Relaxed structures from a DFT study of the reaction O-H* + SiMe3Cl → O-SiMe2Cl* + CH4 (first ligand exchange) on amorphous SiO2 with 4.1 OH per nm²

They can include metastable forms and reference structures, such as a clean host or a free molecule. Learned potentials proposed many of the starting structures, and made any amorphous part.

A slab (C3ClH21O60Si30), relaxed in r2SCAN+rVV10 with the first 34 atoms held:
115
Lattice="12.0481 0 0 -0.1842 12.0409 0 0 0 27.5" pbc="T T F"
H 6.495 8.504 6
H 1.397 2.37 6.221
H 5.891 4.253 6.189
H 11.44 11.547 6.235
O 0.269 11.591 6.618
O 0.771 2.226 6.933
O 8.161 3.645 7.092
H 10.633 4.226 7.212
Si 6.606 3.958 7.436
Si 6.571 8.685 7.449
Si 0.771 0.764 7.654
O 7.192 10.182 7.743
H 2.94 4.14 7.884
Si 9.444 3.98 8.027
O 5.941 2.668 8.148
O 7.549 7.546 8.092
O 5.076 8.57 8.086
O 2.237 0.405 8.21
O 6.488 5.182 8.481
O 9.145 0.083 8.704
O 11.695 0.874 8.784
O 9.067 5.368 8.81
O 3.884 10.753 8.875
O 9.703 2.679 8.951
Si 7.654 6.183 8.968
Si 7.948 10.878 9
Si 3.326 0.06 9.347
Si 10.2 1.178 9.301
Si 4.285 9.267 9.312
O 8.806 9.659 9.647
O 2.968 8.441 9.835
O 6.863 11.426 10.101
O 5.329 9.28 10.562
O 2.308 11.819 10.685
Si 3.023 4.298 9.329
O 3.025 5.893 9.459
O 4.47 1.164 9.66
Si 5.366 2.512 9.668
O 4.392 3.748 9.99
O 1.816 3.595 10.153
O 7.309 6.423 10.531
Si 2.849 7.021 10.571
O 6.526 2.608 10.814
O 10.344 1.094 10.902
Si 9.192 9.463 11.216
O 1.4 6.786 11.262
O 11.729 3.281 11.521
O 10.673 9.996 11.501
O 4.126 7.032 11.585
Si 1.295 3.317 11.663
O 8.994 7.951 11.713
Si 7.105 11.484 11.704
O 9.04 3.181 11.757
Si 10.455 2.372 11.901
Si 4.96 8.402 11.914
Si 7.617 2.429 12.002
Si 7.651 7.07 11.966
Si 2 0.285 12.138
O 7.964 0.853 12.06
O 8.169 10.349 12.105
O 1.946 1.921 12.218
O 0.318 11.799 12.36
O 6.404 7.988 12.498
O 1.673 4.582 12.64
Si 1.148 6.134 12.732
O 5.856 11.317 12.718
Si 11.416 10.586 12.809
O 3.972 9.263 12.853
O 7.932 6.011 13.141
O 11.688 6.175 13.319
O 2.747 11.624 13.27
O 10.729 1.854 13.394
O 0.234 9.34 13.359
O 7.153 2.76 13.522
O 1.95 7.177 13.703
O 10.342 11.24 13.861
Si 3.358 10.277 13.958
H 3.878 5.245 14.089
H 4.854 3.792 14.314
Si 1.156 8.457 14.365
H 7.984 10.311 14.418
Si 5.952 11.256 14.367
Si 10.352 0.712 14.474
Si 8.263 6.355 14.714
O 9.682 7.161 14.731
C 4.438 4.663 14.825
Si 11.184 6.587 14.843
O 7.123 10.238 14.848
O 6.262 0.715 14.932
O 8.817 1.032 14.886
Si 7.411 1.838 14.855
O 2.282 9.487 14.883
O 4.56 10.697 14.938
H 2.349 2.177 15.18
H 5.26 5.292 15.175
H 6.992 8.165 15.197
H 1.184 3.521 15.26
O 7.094 7.225 15.401
O 0.131 7.764 15.408
O 8.56 5.01 15.546
O 11.357 0.781 15.732
C 1.98 2.999 15.797
H 7.93 4.303 15.797
O 11.283 5.306 15.822
H 11.689 1.637 16.011
H 10.408 4.918 15.99
O 7.298 2.81 16.147
Si 3.341 4.189 16.244
H 6.447 2.846 16.623
H 1.968 6.194 16.57
H 1.566 2.579 16.718
C 2.705 5.658 17.173
H 3.514 6.348 17.419
Cl 4.563 3.118 17.607
H 2.212 5.36 18.1

A slab (C3ClH21O60Si30), relaxed in r2SCAN+rVV10 with the first 34 atoms held:
115
Lattice="12.0481 0 0 -0.1842 12.0409 0 0 0 27.5" pbc="T T F"
H 6.495 8.504 6
H 1.397 2.37 6.221
H 5.891 4.253 6.189
H 11.44 11.547 6.235
O 0.269 11.591 6.618
O 0.771 2.226 6.933
O 8.161 3.645 7.092
H 10.633 4.226 7.212
Si 6.606 3.958 7.436
Si 6.571 8.685 7.449
Si 0.771 0.764 7.654
O 7.192 10.182 7.743
H 2.94 4.14 7.884
Si 9.444 3.98 8.027
O 5.941 2.668 8.148
O 7.549 7.546 8.092
O 5.076 8.57 8.086
O 2.237 0.405 8.21
O 6.488 5.182 8.481
O 9.145 0.083 8.704
O 11.695 0.874 8.784
O 9.067 5.368 8.81
O 3.884 10.753 8.875
O 9.703 2.679 8.951
Si 7.654 6.183 8.968
Si 7.948 10.878 9
Si 3.326 0.06 9.347
Si 10.2 1.178 9.301
Si 4.285 9.267 9.312
O 8.806 9.659 9.647
O 2.968 8.441 9.835
O 6.863 11.426 10.101
O 5.329 9.28 10.562
O 2.308 11.819 10.685
Si 3.008 4.287 9.331
O 2.979 5.881 9.484
O 4.47 1.166 9.661
Si 5.366 2.516 9.671
O 4.383 3.749 9.988
O 1.801 3.557 10.133
O 7.316 6.416 10.536
Si 2.834 7.027 10.58
O 6.526 2.623 10.816
O 10.356 1.092 10.902
Si 9.197 9.467 11.213
O 1.384 6.835 11.287
O 10.687 9.985 11.489
O 11.73 3.274 11.554
O 4.12 7.032 11.584
Si 1.297 3.308 11.655
O 8.998 7.953 11.711
Si 7.111 11.486 11.705
O 9.049 3.178 11.769
Si 10.456 2.356 11.919
Si 4.957 8.402 11.91
O 7.974 0.857 12.028
Si 7.619 2.429 12.005
Si 7.652 7.079 11.965
Si 2.008 0.284 12.14
O 8.177 10.352 12.101
O 1.954 1.919 12.216
O 0.333 11.785 12.372
O 6.401 7.991 12.491
O 1.697 4.599 12.586
Si 1.162 6.133 12.738
O 5.87 11.329 12.732
O 3.97 9.264 12.85
Si 11.427 10.568 12.801
O 7.935 6.044 13.168
O 0.244 9.312 13.344
O 2.763 11.631 13.271
O 10.725 1.823 13.412
O 11.706 6.14 13.359
O 7.159 2.746 13.524
O 1.961 7.162 13.729
H 4.274 3.229 13.906
O 10.351 11.205 13.854
H 3.916 4.961 14.018
Si 3.37 10.283 13.956
Si 1.172 8.458 14.365
Si 5.957 11.279 14.384
Si 10.325 0.673 14.478
C 4.29 4.097 14.568
H 8.023 10.425 14.571
Si 8.24 6.454 14.725
O 9.692 7.204 14.747
O 8.765 0.918 14.82
H 5.333 4.292 14.832
Si 11.185 6.621 14.847
Si 7.414 1.839 14.876
O 2.287 9.497 14.881
O 7.122 10.252 14.871
O 4.569 10.692 14.939
O 6.239 0.732 14.958
H 7.006 8.304 15.149
O 7.092 7.365 15.373
O 0.144 7.775 15.421
Cl 1.358 3.216 15.518
O 8.381 5.099 15.619
O 11.235 0.769 15.802
H 11.909 1.452 15.878
H 11.839 4.73 15.905
H 9.296 4.953 15.922
O 11.098 5.355 15.865
H 7.615 3.693 16.052
Si 3.337 3.796 16.125
O 7.319 2.766 16.173
H 3.96 1.449 16.513
H 2.611 6.121 16.49
C 3.965 2.364 17.11
C 3.09 5.353 17.1
H 5 2.55 17.406
H 4.061 5.744 17.418
H 3.365 2.199 18.006
H 2.482 5.189 17.991

A slab (C3ClH21O60Si30), relaxed in r2SCAN+rVV10 with the first 34 atoms held:
115
Lattice="12.0481 0 0 -0.1842 12.0409 0 0 0 27.5" pbc="T T F"
H 6.495 8.504 6
H 1.397 2.37 6.221
H 5.891 4.253 6.189
H 11.44 11.547 6.235
O 0.269 11.591 6.618
O 0.771 2.226 6.933
O 8.161 3.645 7.092
H 10.633 4.226 7.212
Si 6.606 3.958 7.436
Si 6.571 8.685 7.449
Si 0.771 0.764 7.654
O 7.192 10.182 7.743
H 2.94 4.14 7.884
Si 9.444 3.98 8.027
O 5.941 2.668 8.148
O 7.549 7.546 8.092
O 5.076 8.57 8.086
O 2.237 0.405 8.21
O 6.488 5.182 8.481
O 9.145 0.083 8.704
O 11.695 0.874 8.784
O 9.067 5.368 8.81
O 3.884 10.753 8.875
O 9.703 2.679 8.951
Si 7.654 6.183 8.968
Si 7.948 10.878 9
Si 3.326 0.06 9.347
Si 10.2 1.178 9.301
Si 4.285 9.267 9.312
O 8.806 9.659 9.647
O 2.968 8.441 9.835
O 6.863 11.426 10.101
O 5.329 9.28 10.562
O 2.308 11.819 10.685
Si 3.005 4.287 9.33
O 2.978 5.881 9.48
O 4.471 1.165 9.661
Si 5.364 2.518 9.669
O 4.38 3.749 9.987
O 1.799 3.556 10.134
O 7.318 6.417 10.536
Si 2.836 7.026 10.578
O 6.526 2.63 10.811
O 10.354 1.093 10.902
Si 9.196 9.47 11.215
O 1.389 6.831 11.289
O 10.685 9.987 11.493
O 11.731 3.272 11.561
O 4.125 7.029 11.58
Si 1.3 3.305 11.658
O 8.996 7.958 11.715
Si 7.109 11.492 11.704
O 9.048 3.18 11.773
Si 10.454 2.357 11.92
Si 4.958 8.4 11.91
O 7.97 0.863 12.02
Si 7.615 2.435 12.002
Si 7.652 7.079 11.966
Si 2.01 0.284 12.141
O 8.179 10.36 12.105
O 1.957 1.917 12.216
O 0.333 11.784 12.366
O 6.402 7.99 12.493
O 1.706 4.593 12.587
Si 1.171 6.126 12.74
O 5.868 11.333 12.731
Si 11.437 10.564 12.801
O 3.97 9.259 12.852
O 7.939 6.045 13.169
O 0.253 9.307 13.339
O 2.762 11.623 13.269
O 10.716 1.814 13.409
O 11.715 6.138 13.357
O 7.145 2.747 13.519
O 1.97 7.158 13.728
O 10.377 11.195 13.878
H 4.371 3.487 13.977
H 3.981 5.214 14.049
Si 3.369 10.278 13.957
Si 1.178 8.45 14.362
Si 5.95 11.282 14.383
Si 10.306 0.672 14.468
H 8.002 10.397 14.491
C 4.374 4.371 14.619
Si 8.251 6.45 14.727
O 9.704 7.197 14.749
O 8.74 0.893 14.789
Si 11.196 6.607 14.848
Si 7.402 1.836 14.867
H 5.414 4.593 14.872
O 2.287 9.494 14.886
O 7.123 10.257 14.863
O 4.568 10.684 14.941
O 6.222 0.735 14.961
H 7.006 8.299 15.142
O 7.106 7.364 15.38
O 0.148 7.773 15.419
Cl 1.505 3.344 15.633
O 8.39 5.096 15.621
O 11.24 0.916 15.762
H 11.859 4.721 15.914
H 9.309 4.939 15.91
O 11.11 5.34 15.86
H 7.633 3.686 16.044
O 7.355 2.755 16.171
Si 3.416 4.087 16.182
H 11.223 0.294 16.49
H 2.58 6.391 16.478
H 4.249 1.826 16.68
C 3.118 5.673 17.1
C 4.14 2.754 17.244
H 4.076 6.125 17.373
H 5.136 3.039 17.591
H 2.544 5.512 18.014
H 3.507 2.56 18.111

A slab (C3ClH21O60Si30), relaxed in r2SCAN+rVV10 with the first 34 atoms held:
115
Lattice="12.0481 0 0 -0.1842 12.0409 0 0 0 27.5" pbc="T T F"
H 6.495 8.504 6
H 1.397 2.37 6.221
H 5.891 4.253 6.189
H 11.44 11.547 6.236
O 0.269 11.59 6.618
O 0.771 2.226 6.933
O 8.161 3.645 7.092
H 10.634 4.226 7.212
Si 6.606 3.958 7.436
Si 6.571 8.685 7.449
Si 0.771 0.764 7.654
O 7.192 10.182 7.744
H 2.94 4.14 7.884
Si 9.444 3.98 8.027
O 5.941 2.668 8.148
O 7.549 7.546 8.092
O 5.076 8.57 8.086
O 2.237 0.405 8.21
O 6.488 5.182 8.481
O 9.145 0.083 8.704
O 11.695 0.874 8.784
O 9.067 5.368 8.81
O 3.884 10.753 8.875
O 9.703 2.679 8.951
Si 7.654 6.183 8.968
Si 7.948 10.878 9
Si 3.326 0.06 9.346
Si 10.2 1.178 9.301
Si 4.285 9.267 9.312
O 8.806 9.659 9.647
O 2.968 8.441 9.835
O 6.863 11.426 10.101
O 5.329 9.28 10.562
O 2.308 11.819 10.685
Si 3.008 4.288 9.33
O 2.982 5.882 9.481
O 4.471 1.165 9.661
Si 5.365 2.516 9.671
O 4.382 3.749 9.989
O 1.801 3.56 10.134
O 7.317 6.417 10.535
Si 2.837 7.026 10.579
O 6.526 2.625 10.814
O 10.354 1.093 10.902
Si 9.197 9.468 11.214
O 1.388 6.831 11.287
O 10.687 9.986 11.492
O 11.73 3.274 11.555
O 4.123 7.031 11.583
Si 1.298 3.308 11.656
O 8.999 7.954 11.712
Si 7.11 11.486 11.705
O 9.048 3.177 11.773
Si 10.456 2.357 11.919
Si 4.958 8.401 11.91
O 7.969 0.858 12.031
Si 7.616 2.431 12.006
Si 7.652 7.079 11.964
Si 2.008 0.283 12.14
O 8.178 10.355 12.101
O 1.955 1.918 12.216
O 0.332 11.785 12.373
O 6.402 7.991 12.491
O 1.701 4.596 12.589
Si 1.165 6.131 12.739
O 5.868 11.323 12.73
O 3.969 9.261 12.85
Si 11.426 10.569 12.805
O 7.935 6.044 13.168
O 0.241 9.313 13.349
O 2.763 11.629 13.271
O 10.727 1.824 13.412
O 11.709 6.137 13.358
O 7.149 2.751 13.523
O 1.963 7.162 13.727
O 10.352 11.208 13.858
H 4.321 3.417 13.958
Si 3.369 10.28 13.956
H 3.871 5.115 14.197
Si 1.172 8.456 14.367
Si 5.956 11.276 14.381
Si 10.32 0.677 14.481
H 8.025 10.43 14.578
C 4.284 4.231 14.685
Si 8.24 6.454 14.725
O 9.694 7.2 14.747
O 8.76 0.922 14.817
Si 11.187 6.615 14.846
Si 7.407 1.841 14.873
O 2.287 9.495 14.883
O 7.123 10.252 14.871
O 4.569 10.688 14.939
O 6.236 0.73 14.951
H 5.313 4.46 14.978
H 7.011 8.311 15.145
O 7.095 7.371 15.371
O 0.146 7.77 15.422
Cl 1.365 3.207 15.513
O 8.373 5.1 15.621
O 11.219 0.783 15.811
H 11.921 1.439 15.87
H 11.839 4.723 15.905
H 9.287 4.948 15.923
O 11.098 5.348 15.862
H 7.601 3.692 16.054
O 7.309 2.764 16.173
Si 3.324 3.77 16.198
H 4.021 1.419 16.384
H 2.537 6.038 16.773
C 3.963 2.27 17.066
C 3.031 5.224 17.309
H 4.975 2.459 17.431
H 3.987 5.605 17.677
H 3.328 1.998 17.91
H 2.418 4.958 18.172

A slab (C2ClH17O60Si30), relaxed in r2SCAN+rVV10 with the first 34 atoms held:
110
Lattice="12.0481 0 0 -0.1842 12.0409 0 0 0 27.5" pbc="T T F"
H 6.495 8.504 6
H 1.397 2.37 6.221
H 5.891 4.253 6.189
H 11.44 11.547 6.235
O 0.269 11.591 6.618
O 0.771 2.226 6.933
O 8.161 3.645 7.092
H 10.633 4.226 7.212
Si 6.606 3.958 7.436
Si 6.571 8.685 7.449
Si 0.771 0.764 7.654
O 7.192 10.182 7.743
H 2.94 4.14 7.884
Si 9.444 3.98 8.027
O 5.941 2.668 8.148
O 7.549 7.546 8.092
O 5.076 8.57 8.086
O 2.237 0.405 8.21
O 6.488 5.182 8.481
O 9.145 0.083 8.704
O 11.695 0.874 8.784
O 9.067 5.368 8.81
O 3.884 10.753 8.875
O 9.703 2.679 8.951
Si 7.654 6.183 8.968
Si 7.948 10.878 9
Si 3.326 0.06 9.347
Si 10.2 1.178 9.301
Si 4.285 9.267 9.312
O 8.806 9.659 9.647
O 2.968 8.441 9.835
O 6.863 11.426 10.101
O 5.329 9.28 10.562
O 2.308 11.819 10.685
Si 3.013 4.293 9.331
O 3.006 5.889 9.463
O 4.472 1.164 9.661
Si 5.367 2.515 9.671
O 4.383 3.746 9.988
O 1.804 3.589 10.154
O 7.32 6.418 10.536
Si 2.849 7.021 10.573
O 6.528 2.622 10.815
O 10.355 1.095 10.901
Si 9.199 9.469 11.212
O 1.406 6.796 11.282
O 10.69 9.986 11.484
O 11.731 3.277 11.564
O 4.135 7.029 11.576
Si 1.3 3.312 11.672
O 9.002 7.957 11.713
Si 7.11 11.49 11.705
O 9.044 3.18 11.775
Si 10.453 2.361 11.916
Si 4.962 8.401 11.91
O 7.971 0.86 12.034
Si 7.612 2.433 12.012
Si 7.655 7.082 11.965
Si 2.011 0.284 12.14
O 8.183 10.36 12.102
O 1.953 1.915 12.214
O 0.334 11.784 12.373
O 6.408 7.999 12.489
O 1.701 4.579 12.636
Si 1.182 6.124 12.747
O 5.869 11.328 12.73
O 3.969 9.259 12.848
Si 11.434 10.562 12.795
O 7.939 6.052 13.171
O 0.245 9.309 13.345
O 2.761 11.625 13.272
O 10.715 1.814 13.405
O 11.718 6.142 13.351
O 7.146 2.751 13.529
O 1.97 7.17 13.723
O 10.361 11.198 13.856
Si 3.372 10.277 13.954
Si 1.176 8.453 14.366
Si 5.955 11.281 14.382
Si 10.305 0.665 14.459
H 8.011 10.399 14.499
Si 8.238 6.469 14.729
O 9.701 7.201 14.748
O 8.76 0.921 14.822
Si 11.192 6.611 14.837
Si 7.404 1.846 14.881
O 2.283 9.503 14.884
O 7.128 10.257 14.86
O 4.57 10.686 14.939
O 6.239 0.729 14.962
H 7.022 8.341 15.135
O 7.107 7.403 15.368
O 0.145 7.769 15.419
Cl 1.222 2.99 15.59
O 8.361 5.121 15.633
O 11.23 0.789 15.765
H 11.811 4.659 15.811
O 11.108 5.329 15.838
H 9.28 4.951 15.908
H 7.569 3.704 16.061
O 7.359 2.756 16.189
H 1.897 11.985 16.435
Si 0.242 1.536 16.744
C 1.529 0.339 17.29
H 10.641 3.097 17.688
H 0.885 11.539 17.812
H 2.248 0.811 17.963
C 11.386 2.41 18.093
H 10.86 1.684 18.718
H 0.019 2.979 18.728

A slab (C2ClH17O60Si30), relaxed in r2SCAN+rVV10 with the first 34 atoms held:
110
Lattice="12.0481 0 0 -0.1842 12.0409 0 0 0 27.5" pbc="T T F"
H 6.495 8.504 6
H 1.397 2.37 6.221
H 5.891 4.253 6.189
H 11.44 11.547 6.235
O 0.269 11.591 6.618
O 0.771 2.226 6.933
O 8.161 3.645 7.092
H 10.633 4.226 7.212
Si 6.606 3.958 7.436
Si 6.571 8.685 7.449
Si 0.771 0.764 7.654
O 7.192 10.182 7.743
H 2.94 4.14 7.884
Si 9.444 3.98 8.027
O 5.941 2.668 8.148
O 7.549 7.546 8.092
O 5.076 8.57 8.086
O 2.237 0.405 8.21
O 6.488 5.182 8.481
O 9.145 0.083 8.704
O 11.695 0.874 8.784
O 9.067 5.368 8.81
O 3.884 10.753 8.875
O 9.703 2.679 8.951
Si 7.654 6.183 8.968
Si 7.948 10.878 9
Si 3.326 0.06 9.347
Si 10.2 1.178 9.301
Si 4.285 9.267 9.312
O 8.806 9.659 9.647
O 2.968 8.441 9.835
O 6.863 11.426 10.101
O 5.329 9.28 10.562
O 2.308 11.819 10.685
Si 3.019 4.298 9.33
O 3.014 5.893 9.461
O 4.47 1.165 9.661
Si 5.369 2.514 9.671
O 4.388 3.748 9.988
O 1.81 3.599 10.156
O 7.318 6.419 10.535
Si 2.851 7.021 10.574
O 6.532 2.618 10.811
O 10.356 1.096 10.902
Si 9.197 9.469 11.214
O 1.409 6.782 11.285
O 11.73 3.282 11.548
O 10.684 9.991 11.498
O 4.134 7.03 11.58
Si 1.297 3.315 11.667
O 9.001 7.956 11.71
Si 7.11 11.491 11.705
O 9.046 3.179 11.776
Si 10.455 2.364 11.914
Si 4.962 8.402 11.911
O 7.971 0.86 12.041
Si 7.613 2.433 12.013
Si 7.654 7.081 11.965
Si 2.008 0.282 12.138
O 8.179 10.358 12.101
O 1.945 1.915 12.212
O 0.336 11.78 12.382
O 6.408 8.001 12.488
O 1.692 4.57 12.653
O 5.866 11.326 12.726
Si 1.181 6.122 12.755
O 3.966 9.261 12.847
Si 11.42 10.572 12.813
O 7.933 6.048 13.168
O 2.767 11.631 13.27
O 10.739 1.829 13.404
O 11.723 6.14 13.369
O 0.222 9.315 13.373
O 7.138 2.762 13.523
O 1.97 7.18 13.72
O 10.353 11.226 13.867
Si 3.376 10.281 13.953
Si 1.174 8.458 14.373
Si 5.962 11.285 14.379
Si 10.314 0.698 14.477
H 8.028 10.424 14.519
Si 8.239 6.469 14.724
O 9.705 7.199 14.726
O 8.772 0.974 14.838
Si 7.395 1.868 14.884
H 1.313 2.906 14.949
Si 11.194 6.617 14.853
O 2.282 9.512 14.883
O 7.139 10.267 14.859
O 4.576 10.688 14.936
O 6.246 0.733 14.951
H 2.246 1.409 15.036
H 7.041 8.355 15.129
O 7.115 7.416 15.358
O 0.161 7.761 15.437
C 1.73 2.163 15.634
O 8.35 5.122 15.628
O 11.246 0.816 15.775
O 11.062 5.351 15.86
H 9.252 4.961 15.955
H 7.537 3.718 16.075
O 7.285 2.78 16.185
H 2.48 2.656 16.256
H 11.767 4.892 16.327
Si 0.419 1.398 16.683
H 1.238 11.276 17.211
C 1.016 0.062 17.801
Cl 11.677 2.927 17.858
H 0.016 11.716 18.414
H 1.803 0.424 18.464

A slab (C2ClH17O60Si30), relaxed in r2SCAN+rVV10 with the first 34 atoms held:
110
Lattice="12.0481 0 0 -0.1842 12.0409 0 0 0 27.5" pbc="T T F"
H 6.495 8.504 6
H 1.397 2.37 6.221
H 5.891 4.253 6.189
H 11.44 11.547 6.235
O 0.269 11.591 6.618
O 0.771 2.226 6.933
O 8.161 3.645 7.092
H 10.633 4.226 7.212
Si 6.606 3.958 7.436
Si 6.571 8.685 7.449
Si 0.771 0.764 7.654
O 7.192 10.182 7.743
H 2.94 4.14 7.884
Si 9.444 3.98 8.027
O 5.941 2.668 8.148
O 7.549 7.546 8.092
O 5.076 8.57 8.086
O 2.237 0.405 8.21
O 6.488 5.182 8.481
O 9.145 0.083 8.704
O 11.695 0.874 8.784
O 9.067 5.368 8.81
O 3.884 10.753 8.875
O 9.703 2.679 8.951
Si 7.654 6.183 8.968
Si 7.948 10.878 9
Si 3.326 0.06 9.347
Si 10.2 1.178 9.301
Si 4.285 9.267 9.312
O 8.806 9.659 9.647
O 2.968 8.441 9.835
O 6.863 11.426 10.101
O 5.329 9.28 10.562
O 2.308 11.819 10.685
Si 3.017 4.294 9.331
O 3.006 5.891 9.459
O 4.47 1.166 9.662
Si 5.369 2.515 9.67
O 4.389 3.75 9.987
O 1.814 3.59 10.164
O 7.321 6.417 10.536
Si 2.851 7.019 10.573
O 6.534 2.621 10.808
O 10.355 1.094 10.902
Si 9.198 9.471 11.214
O 1.411 6.783 11.287
O 10.685 9.996 11.497
O 11.735 3.273 11.556
O 4.139 7.025 11.572
Si 1.302 3.31 11.677
O 9.005 7.957 11.709
Si 7.109 11.491 11.705
O 9.049 3.177 11.781
Si 10.457 2.359 11.919
Si 4.966 8.396 11.907
O 7.97 0.861 12.036
Si 7.613 2.434 12.011
Si 7.66 7.08 11.964
Si 2.015 0.28 12.141
O 8.18 10.36 12.103
O 1.953 1.914 12.23
O 0.34 11.783 12.384
O 6.413 7.999 12.485
O 1.692 4.57 12.657
O 5.866 11.326 12.727
Si 1.182 6.121 12.756
O 3.972 9.247 12.85
Si 11.426 10.573 12.81
O 7.938 6.05 13.169
O 2.778 11.617 13.257
O 10.737 1.82 13.41
O 11.721 6.143 13.366
O 0.232 9.315 13.362
O 7.131 2.761 13.519
O 1.971 7.176 13.724
Si 3.382 10.273 13.95
O 10.365 11.22 13.876
Si 1.176 8.457 14.369
Si 5.959 11.286 14.38
Si 10.306 0.691 14.48
H 8.024 10.42 14.501
Si 8.236 6.477 14.726
O 9.7 7.211 14.73
O 8.757 0.958 14.818
Si 11.188 6.622 14.848
Si 7.389 1.865 14.878
O 2.284 9.509 14.882
O 7.141 10.272 14.859
O 4.578 10.68 14.936
O 6.234 0.736 14.953
H 7.036 8.362 15.126
H 2.045 1.664 15.296
O 7.107 7.422 15.354
O 0.153 7.77 15.429
O 8.345 5.133 15.635
O 11.203 0.829 15.796
H 2.228 0.01 15.902
O 11.052 5.365 15.863
H 9.251 4.971 15.951
H 7.545 3.718 16.066
C 1.977 1.034 16.186
O 7.305 2.776 16.181
H 11.759 4.784 16.165
Si 0.292 1.077 16.929
H 2.732 1.374 16.898
Cl -0.004 3 17.688
H -0.044 10.909 17.96
C -0.149 11.936 18.319
H 11.086 0.007 18.746
H 0.768 0.055 19.112

A slab (C2ClH17O60Si30), relaxed in r2SCAN+rVV10 with the first 34 atoms held:
110
Lattice="12.0481 0 0 -0.1842 12.0409 0 0 0 27.5" pbc="T T F"
H 6.495 8.504 6
H 1.397 2.37 6.221
H 5.891 4.253 6.189
H 11.44 11.547 6.236
O 0.269 11.59 6.618
O 0.771 2.226 6.933
O 8.161 3.645 7.092
H 10.634 4.226 7.212
Si 6.606 3.958 7.436
Si 6.571 8.685 7.449
Si 0.771 0.764 7.654
O 7.192 10.182 7.744
H 2.94 4.14 7.884
Si 9.444 3.98 8.027
O 5.941 2.668 8.148
O 7.549 7.546 8.092
O 5.076 8.57 8.086
O 2.237 0.405 8.21
O 6.488 5.182 8.481
O 9.145 0.083 8.704
O 11.695 0.874 8.784
O 9.067 5.368 8.81
O 3.884 10.753 8.875
O 9.703 2.679 8.951
Si 7.654 6.183 8.968
Si 7.948 10.878 9
Si 3.326 0.06 9.346
Si 10.2 1.178 9.301
Si 4.285 9.267 9.312
O 8.806 9.659 9.647
O 2.968 8.441 9.835
O 6.863 11.426 10.101
O 5.329 9.28 10.562
O 2.308 11.819 10.685
Si 3.012 4.293 9.33
O 3.007 5.889 9.462
O 4.472 1.164 9.661
Si 5.366 2.515 9.671
O 4.382 3.746 9.988
O 1.802 3.589 10.152
O 7.322 6.419 10.536
Si 2.85 7.02 10.572
O 6.527 2.624 10.814
O 10.356 1.096 10.901
Si 9.199 9.471 11.213
O 1.406 6.796 11.28
O 10.689 9.989 11.486
O 11.732 3.277 11.566
O 4.135 7.028 11.576
Si 1.301 3.312 11.671
O 9.003 7.958 11.713
Si 7.11 11.49 11.705
O 9.044 3.181 11.774
Si 10.452 2.362 11.916
Si 4.962 8.399 11.91
O 7.971 0.861 12.032
Si 7.612 2.434 12.011
Si 7.657 7.082 11.965
Si 2.011 0.284 12.14
O 8.183 10.361 12.102
O 1.954 1.915 12.212
O 0.335 11.784 12.375
O 6.409 7.998 12.489
O 1.704 4.579 12.634
Si 1.183 6.123 12.745
O 5.869 11.328 12.731
O 3.969 9.258 12.847
Si 11.433 10.563 12.798
O 7.941 6.052 13.171
O 11.719 6.141 13.348
O 0.244 9.308 13.346
O 2.762 11.625 13.272
O 10.713 1.815 13.406
O 7.145 2.752 13.528
O 1.971 7.17 13.72
O 10.365 11.2 13.863
Si 3.372 10.276 13.953
Si 1.176 8.451 14.365
Si 5.953 11.283 14.384
Si 10.302 0.667 14.462
H 8.015 10.416 14.528
Si 8.241 6.467 14.729
O 9.704 7.198 14.749
O 8.753 0.914 14.816
Si 11.194 6.608 14.836
Si 7.401 1.845 14.88
O 2.282 9.503 14.883
O 7.126 10.259 14.867
O 4.569 10.684 14.939
O 6.233 0.732 14.962
H 7.024 8.338 15.135
O 7.11 7.401 15.369
O 0.147 7.765 15.419
Cl 1.227 2.979 15.562
O 8.364 5.118 15.632
O 11.214 0.803 15.776
H 11.814 4.651 15.799
O 11.113 5.322 15.833
H 9.282 4.946 15.905
H 7.574 3.702 16.06
O 7.361 2.756 16.188
H 1.844 11.916 16.386
Si 0.256 1.534 16.734
C 1.539 0.321 17.254
H 10.722 3.142 17.715
H 0.9 11.555 17.834
H 2.308 0.795 17.866
C 11.44 2.418 18.102
H 10.889 1.701 18.716
H 0.1 2.947 18.743
